Relaxed point defects in Ba5Ga6O14 (Cmc21)

Each is one defect in a periodic cell, named by the atoms that it adds and removes. Nearby atoms may have rearranged, and its site needn't be the most stable one. Unless it was free, the lattice is the bulk crystal's, which may come from another functional.

One interstitial F atom (Ba20FGa24O56, net moment 1 μB), relaxed in r2SCAN with the lattice free:
101
Lattice="-0.0053 -11.7849 0.0025 -12.0215 -0.006 -0.2304 17.8075 -17.6664 -11.084" pbc="T T T"
Ba 5.866 -29.299 -11.304
Ba 7.328 -25.586 -10.934
Ba 9.937 -19.493 -10.769
Ba 13.402 -19.708 -10.722
Ba 15.918 -25.411 -10.597
O 5.733 -23.545 -10.15
F 14.382 -23.316 -9.959
O 11.761 -17.587 -10.047
O 5.59 -27.153 -9.865
O 11.596 -21.234 -9.773
O 9.161 -23.813 -9.487
O 5.613 -19.599 -9.456
O 3.184 -17.972 -9.522
O 11.572 -25.538 -9.432
O 8.251 -20.94 -9.365
O 8.091 -17.965 -9.408
O 2.955 -20.902 -9.302
O 8.928 -14.96 -9.311
O 14.267 -15.074 -9.177
Ga 9.921 -25.306 -8.592
Ga 3.967 -19.485 -8.611
Ga 7.254 -19.528 -8.618
Ga 2.414 -22.495 -8.376
Ga 2.753 -16.579 -8.395
Ga 8.499 -16.492 -8.357
Ga 5.676 -23.514 -8.327
Ga 8.702 -22.426 -8.335
Ga 13.022 -13.967 -8.35
Ga 11.664 -17.576 -8.235
Ga 5.57 -15.296 -8.08
Ga 11.522 -21.114 -7.99
O 1.675 -12.439 -7.833
O 4.096 -22.843 -7.56
O 5.524 -13.488 -7.619
O 11.505 -19.306 -7.541
O 1.181 -17.074 -7.485
O 10.112 -16.844 -7.464
O 7.175 -22.93 -7.384
O 1.034 -21.707 -7.328
O 4.041 -15.969 -7.192
O 7.093 -16.011 -7.23
O 10.027 -21.861 -7.128
O 0.835 -14.839 -6.935
O 7.432 -19.517 -6.829
O 3.862 -19.346 -6.803
O 9.87 -13.417 -6.786
Ba 3.43 -13.215 -6.125
Ba -2.382 -18.884 -6.039
Ba 1.422 -19.558 -5.899
Ba 7.417 -13.614 -5.766
Ba -0.262 -11.801 -5.787
Ba 5.787 -17.816 -5.595
Ba -1.404 -15.465 -5.472
Ba 4.537 -9.714 -5.311
Ba 7.961 -9.961 -5.08
Ba 1.956 -16.095 -4.937
O -0.006 -17.769 -4.535
O 0.398 -13.918 -4.352
O 6.149 -11.764 -4.415
O 6.259 -8.146 -4.157
O -5.743 -15.661 -3.998
O -3.33 -17.349 -3.934
O -3.131 -14.37 -3.889
O 2.697 -11.469 -3.892
O 0.226 -9.818 -3.879
O -2.246 -11.387 -3.846
O -2.44 -8.453 -3.786
O 3.868 -17.344 -3.651
O 3.595 -14.386 -3.727
O 2.851 -8.526 -3.747
Ga -4.111 -15.813 -3.13
Ga 1.864 -9.986 -3.026
Ga -1.421 -9.843 -3.035
Ga 4.649 -15.725 -2.922
Ga -2.711 -12.89 -2.856
Ga -5.871 -11.814 -2.84
Ga -2.945 -6.965 -2.772
Ga 3.104 -12.877 -2.738
Ga 3.307 -7.055 -2.716
Ga 0.058 -5.943 -2.729
Ga 0.245 -14.065 -2.564
Ga -5.8 -8.232 -2.603
O -5.776 -10.047 -2.162
O 0.235 -4.128 -2.195
O -4.322 -12.482 -1.982
O -7.418 -12.38 -1.971
O 1.661 -6.571 -1.929
O -7.377 -7.589 -1.756
O -1.437 -6.473 -1.773
O -1.312 -13.405 -1.723
O -4.325 -7.539 -1.654
O 1.735 -13.445 -1.587
O -10.056 -10.035 -1.449
O -7.597 -3.976 -1.368
O -4.02 -4.045 -1.331
O -1.586 -9.868 -1.239
Ba -9.953 -4.428 -0.591
Ba -3.928 -10.355 -0.422
Ba -7.69 -10.04 -0.405
Ba -1.646 -4.103 -0.244
Ba -5.938 -5.694 -0.147
